Relaxed structures: Fm-3m SrO(100) on C2/c SrGeO3(11-1)

6 cells of SrO(100) on 1 of SrGeO3(11-1), with [011] along [1-10]; the film is strained by +3.6% and −0.9% in the plane and −0.5% along its normal. The learned potential PET-MAD placed the film on the substrate, for up to three pairs of terminations. DFT then relaxed up to 6 Å on each side of the interface, with the rest of the substrate held and the rest of the film rigid, and the same atoms of each slab alone.

The interface (24 Ge, 114 O and 66 Sr atoms), relaxed in r2SCAN+rVV10:
204
Lattice="7.2182 0 0 -0.072 11.3106 0 0 0 56" pbc="T T F"
O 2.869 4.908 7.496
Ge 3.371 6.245 8.398
O 3.126 7.944 8.47
O 5.179 6.267 8.643
Sr 1.769 3.466 9.088
Sr 5.414 8.775 9.135
O 0.487 9.882 9.276
O 6.899 4.215 9.7
Ge 6.142 5.708 10.017
O 2.589 5.783 10.029
O 0.798 1.536 10.228
Ge 0.291 11.194 10.334
O 5.697 11.287 10.541
O 6.792 7.201 10.599
Sr 1.835 8.195 10.736
Sr 5.54 2.571 11.043
O 4.099 9.139 11.284
O 3.044 3.413 11.365
O 5.105 5.192 11.402
Ge 3.316 5.123 11.509
Ge 4.729 10.613 11.909
O 1.054 10.696 11.9
O 4.076 0.721 12.525
O 2.967 6.285 12.704
Sr 1.921 1.748 12.856
Sr 5.458 7.373 12.941
O 6.623 2.699 13.135
O 5.784 10.082 13.258
O 0.724 8.382 13.442
Ge 0.365 10.048 13.434
Ge 6.922 3.972 14.249
O 6.561 5.648 14.262
O 1.499 3.942 14.426
O 0.674 11.299 14.579
Sr 5.439 0.942 14.837
Sr 1.828 6.62 14.782
O 4.325 7.639 15.087
O 3.257 1.981 15.228
Ge 2.546 3.43 15.803
O 6.175 3.382 15.78
Ge 3.96 8.881 16.209
O 4.279 10.564 16.234
O 3.187 4.915 16.394
O 2.165 8.802 16.366
Sr 1.866 0.177 16.76
Sr 5.439 5.832 16.76
O 0.473 6.75 17.126
O 1.496 2.862 17.154
O 6.6 1.1 17.286
Ge 6.918 2.783 17.311
Ge 1.115 8.234 17.717
O 4.704 8.282 17.74
O 0.403 9.684 18.292
O 6.553 4.026 18.433
Sr 1.833 5.045 18.738
Sr 5.44 10.722 18.683
O 2.987 0.365 18.941
O 2.162 7.722 19.094
O 4.318 6.017 19.258
Ge 3.957 7.692 19.271
Ge 3.302 1.639 20.055
O 2.941 3.315 20.067
O 5.098 1.609 20.232
O 4.272 8.966 20.385
Sr 5.426 4.287 20.588
Sr 1.747 9.92 20.643
O 0.706 5.306 20.893
O 6.784 10.958 21.034
O 2.556 1.05 21.586
Ge 6.144 1.098 21.609
Ge 0.341 6.548 22.015
O 0.66 8.232 22.04
O 6.786 2.582 22.2
O 5.764 6.47 22.172
Sr 1.82 3.499 22.566
Sr 5.393 9.155 22.566
O 4.072 4.417 22.931
O 5.095 0.529 22.96
Ge 3.299 0.45 23.117
O 2.908 10.078 23.092
O 1.084 5.949 23.546
Ge 4.713 5.901 23.523
O 4.002 7.351 24.098
O 2.934 1.693 24.239
Sr 5.431 2.712 24.544
Sr 1.821 8.389 24.488
O 6.513 9.343 24.747
O 5.76 5.389 24.9
O 0.699 3.684 25.064
Ge 0.337 5.359 25.077
O 6.522 0.962 25.921
Ge 6.835 10.609 25.886
O 1.42 10.592 26.064
O 0.659 6.593 26.234
Sr 1.85 2.018 26.413
O 4.069 3.157 26.436
Sr 5.356 7.594 26.41
O 3.191 8.594 26.743
O 6.176 9.937 27.421
Ge 2.525 10.036 27.359
Ge 4.095 4.208 27.789
O 4.183 5.967 27.82
O 3.299 0.166 27.993
O 2.339 4.066 28.293
Sr 1.823 6.684 28.323
Sr 5.543 1.252 28.553
O 0.647 2.032 28.773
O 1.569 9.413 28.774
O 5.303 3.663 28.898
O 6.608 7.773 29.036
Ge 6.966 9.448 28.958
Ge 1.171 3.507 29.524
Sr 5.59 5.819 29.959
Sr 2.039 0.351 30.1
O 0.607 5.041 30.088
O 6.739 10.726 30.068
O 4.269 1.6 30.791
O 1.831 2.745 31.032
O 3.837 4.737 31.223
Ge 3.571 3.049 31.444
Sr 1.453 5.129 32.829
Sr 5.249 1.032 33.099
O 3.453 2.93 33.225
O 6.857 6.88 33.169
Sr 1.461 8.808 33.227
Sr 5.079 8.773 33.191
O 3.183 10.657 33.171
Sr 1.419 1.256 33.342
O 6.891 3.153 33.341
Sr 5.165 5.067 33.348
O 3.274 7.017 33.301
O 6.942 10.649 33.385
O 5.123 1.204 35.739
O 1.527 5.003 35.707
Sr 3.271 6.887 35.741
Sr 6.944 6.885 35.742
O 1.471 8.771 35.739
O 5.1 8.778 35.702
Sr 3.282 10.664 35.731
O 1.556 1.262 35.752
Sr 3.339 3.117 35.768
Sr 6.942 3.147 35.75
O 5.101 5.012 35.779
Sr 6.87 10.643 35.804
Sr 1.535 1.235 38.304
Sr 5.144 1.235 38.304
O 3.327 3.12 38.304
O 6.936 3.12 38.304
Sr 1.511 5.006 38.304
Sr 5.12 5.006 38.304
O 3.303 6.891 38.304
O 6.912 6.891 38.304
Sr 1.487 8.776 38.304
Sr 5.096 8.776 38.304
O 3.279 10.661 38.304
O 6.888 10.661 38.304
O 1.535 1.235 40.865
O 5.144 1.235 40.865
Sr 3.327 3.12 40.865
Sr 6.936 3.12 40.865
O 1.511 5.006 40.865
O 5.12 5.006 40.865
Sr 3.303 6.891 40.865
Sr 6.912 6.891 40.865
O 1.487 8.776 40.865
O 5.096 8.776 40.865
Sr 3.279 10.661 40.865
Sr 6.888 10.661 40.865
Sr 1.535 1.235 43.426
Sr 5.144 1.235 43.426
O 3.327 3.12 43.426
O 6.936 3.12 43.426
Sr 1.511 5.006 43.426
Sr 5.12 5.006 43.426
O 3.303 6.891 43.426
O 6.912 6.891 43.426
Sr 1.487 8.776 43.426
Sr 5.096 8.776 43.426
O 3.279 10.661 43.426
O 6.888 10.661 43.426
O 1.532 1.235 45.99
O 5.141 1.235 45.99
Sr 3.328 3.122 45.988
Sr 6.938 3.122 45.988
O 1.508 5.006 45.99
O 5.117 5.006 45.99
Sr 3.304 6.892 45.988
Sr 6.914 6.892 45.988
O 1.484 8.776 45.99
O 5.093 8.776 45.99
Sr 3.28 10.663 45.988
Sr 6.889 10.663 45.988
Sr 1.533 1.236 48.515
Sr 5.142 1.236 48.515
O 3.325 3.114 48.451
O 6.934 3.114 48.451
Sr 1.509 5.006 48.515
Sr 5.118 5.006 48.515
O 3.301 6.885 48.451
O 6.91 6.885 48.451
Sr 1.485 8.776 48.515
Sr 5.094 8.776 48.515
O 3.277 10.655 48.451
O 6.886 10.655 48.451

The strained slab of Fm-3m SrO(100) alone (42 O and 42 Sr atoms), relaxed in r2SCAN+rVV10:
84
Lattice="7.2182 0 0 -0.072 11.3106 0 0 0 28.8" pbc="T T F"
Sr 1.687 1.25 6.763
Sr 5.296 1.25 6.763
O 3.479 3.132 6.817
O 7.088 3.132 6.817
Sr 1.663 5.021 6.763
Sr 5.272 5.021 6.763
O 3.455 6.903 6.817
O 7.064 6.903 6.817
Sr 1.639 8.791 6.763
Sr 5.248 8.791 6.763
O 3.431 10.673 6.817
O 7.04 10.673 6.817
O 1.687 1.25 9.261
O 5.296 1.25 9.261
Sr 3.48 3.135 9.287
Sr 7.089 3.135 9.287
O 1.663 5.02 9.261
O 5.272 5.02 9.261
Sr 3.456 6.905 9.287
Sr 7.065 6.905 9.287
O 1.639 8.79 9.261
O 5.248 8.79 9.261
Sr 3.432 10.676 9.287
Sr 7.041 10.676 9.287
Sr 1.688 1.25 11.839
Sr 5.297 1.25 11.839
O 3.48 3.135 11.839
O 7.09 3.135 11.839
Sr 1.664 5.02 11.839
Sr 5.273 5.02 11.839
O 3.456 6.905 11.839
O 7.066 6.905 11.839
Sr 1.64 8.79 11.839
Sr 5.249 8.79 11.839
O 3.432 10.676 11.839
O 7.042 10.676 11.839
O 1.688 1.25 14.4
O 5.297 1.25 14.4
Sr 3.48 3.135 14.4
Sr 7.09 3.135 14.4
O 1.664 5.02 14.4
O 5.273 5.02 14.4
Sr 3.456 6.905 14.4
Sr 7.066 6.905 14.4
O 1.64 8.79 14.4
O 5.249 8.79 14.4
Sr 3.432 10.676 14.4
Sr 7.042 10.676 14.4
Sr 1.688 1.25 16.961
Sr 5.297 1.25 16.961
O 3.48 3.135 16.961
O 7.09 3.135 16.961
Sr 1.664 5.02 16.961
Sr 5.273 5.02 16.961
O 3.456 6.905 16.961
O 7.066 6.905 16.961
Sr 1.64 8.79 16.961
Sr 5.249 8.79 16.961
O 3.432 10.676 16.961
O 7.042 10.676 16.961
O 1.685 1.25 19.525
O 5.294 1.25 19.525
Sr 3.482 3.137 19.523
Sr 7.091 3.137 19.523
O 1.661 5.02 19.525
O 5.27 5.02 19.525
Sr 3.458 6.907 19.523
Sr 7.067 6.907 19.523
O 1.637 8.79 19.525
O 5.246 8.79 19.525
Sr 3.434 10.677 19.523
Sr 7.043 10.677 19.523
Sr 1.687 1.25 22.05
Sr 5.296 1.25 22.05
O 3.478 3.129 21.986
O 7.087 3.129 21.986
Sr 1.663 5.02 22.05
Sr 5.272 5.02 22.05
O 3.454 6.899 21.986
O 7.063 6.899 21.986
Sr 1.639 8.791 22.05
Sr 5.248 8.791 22.05
O 3.43 10.67 21.986
O 7.039 10.67 21.986
